Relaxed structures: Pm-3m TmAu(110) on Fm-3m Ca(111)

4 cells of TmAu(110) on 5 of Ca(111), with [001] along [1-21]; the film is strained by −1.1% and −3.1% in the plane and +2.3% along its normal. The learned potential PET-MAD placed the film on the substrate, for up to three pairs of terminations. DFT then relaxed up to 6 Å on each side of the interface, with the rest of the substrate held and the rest of the film rigid, and the same atoms of each slab alone.

The interface (20 Au, 20 Ca and 20 Tm atoms), relaxed in r2SCAN+rVV10:
60
Lattice="0 6.8034 0 -9.8199 -3.4017 0 0 0 38.4" pbc="T T F"
Ca -7.857 0.012 7.634
Ca -3.929 0.012 7.634
Ca -0.001 0.012 7.634
Ca -5.893 3.413 7.634
Ca -1.965 3.413 7.634
Ca -7.854 -2.265 10.776
Ca -9.818 1.136 10.776
Ca -5.89 1.136 10.776
Ca -1.962 1.136 10.776
Ca -3.926 4.538 10.776
Ca -3.93 2.263 13.854
Ca -9.788 -1.135 13.959
Ca -5.875 -1.09 14.048
Ca -7.888 2.265 13.96
Ca -1.979 5.715 14.046
Ca -5.792 3.315 17.005
Ca -2.074 3.319 17.002
Ca -8.037 -0.062 17.334
Ca -9.648 3.336 17.329
Ca -3.933 -0.07 17.54
Au -3.928 3.277 19.411
Tm -6.338 -1.826 20.175
Tm -6.333 1.607 20.189
Tm -1.518 1.604 20.183
Au -8.815 3.289 20.246
Tm -1.518 4.973 20.179
Au -8.859 -0.111 20.251
Au -3.926 -0.114 20.48
Tm -8.838 -1.813 22.68
Au -6.379 -0.12 22.725
Au -1.476 -0.11 22.722
Tm -8.836 1.589 22.68
Tm -3.929 1.621 22.734
Au -6.375 3.296 22.661
Au -1.478 3.289 22.664
Tm -3.926 4.957 22.732
Tm -6.383 -1.814 25.207
Au -8.838 -0.113 25.207
Au -3.928 -0.113 25.207
Tm -6.383 1.588 25.207
Tm -1.473 1.588 25.207
Au -8.838 3.289 25.207
Au -3.928 3.289 25.207
Tm -1.473 4.99 25.207
Tm -8.84 -1.811 27.784
Tm -8.84 1.591 27.784
Tm -3.93 1.591 27.784
Tm -3.93 4.992 27.784
Au -6.384 -0.107 28.053
Au -1.474 -0.107 28.053
Au -6.384 3.295 28.053
Au -1.474 3.295 28.053
Au -8.843 -0.107 30.214
Au -3.933 -0.107 30.214
Au -8.843 3.294 30.214
Au -3.933 3.295 30.214
Tm -6.386 -1.808 30.578
Tm -6.386 1.594 30.578
Tm -1.476 1.594 30.578
Tm -1.476 4.996 30.578

The strained slab of Pm-3m TmAu(110) alone (20 Au and 20 Tm atoms), relaxed in r2SCAN+rVV10:
40
Lattice="0 6.8034 0 -9.8199 -3.4017 0 0 0 24" pbc="T T F"
Tm -6.379 -1.812 6.899
Tm -6.379 1.589 6.899
Tm -1.469 1.589 6.899
Tm -1.469 4.991 6.899
Au -8.834 -0.112 7.16
Au -3.924 -0.112 7.16
Au -8.834 3.29 7.16
Au -3.924 3.29 7.16
Au -6.379 -0.111 9.381
Au -1.469 -0.111 9.381
Au -6.379 3.291 9.381
Au -1.469 3.291 9.38
Tm -8.833 -1.812 9.496
Tm -8.833 1.589 9.496
Tm -3.923 1.589 9.497
Tm -3.923 4.991 9.496
Tm -6.377 -1.814 11.986
Au -8.832 -0.113 11.986
Au -3.922 -0.114 11.986
Tm -6.377 1.587 11.986
Tm -1.467 1.587 11.986
Au -8.832 3.288 11.986
Au -3.922 3.288 11.986
Tm -1.467 4.989 11.986
Tm -8.833 -1.812 14.562
Tm -8.833 1.59 14.562
Tm -3.923 1.59 14.562
Tm -3.923 4.992 14.562
Au -6.378 -0.108 14.831
Au -1.468 -0.108 14.831
Au -6.378 3.294 14.831
Au -1.468 3.294 14.831
Au -8.837 -0.108 16.992
Au -3.927 -0.108 16.992
Au -8.837 3.294 16.992
Au -3.927 3.294 16.992
Tm -6.38 -1.808 17.356
Tm -6.38 1.594 17.356
Tm -1.47 1.594 17.356
Tm -1.47 4.995 17.356
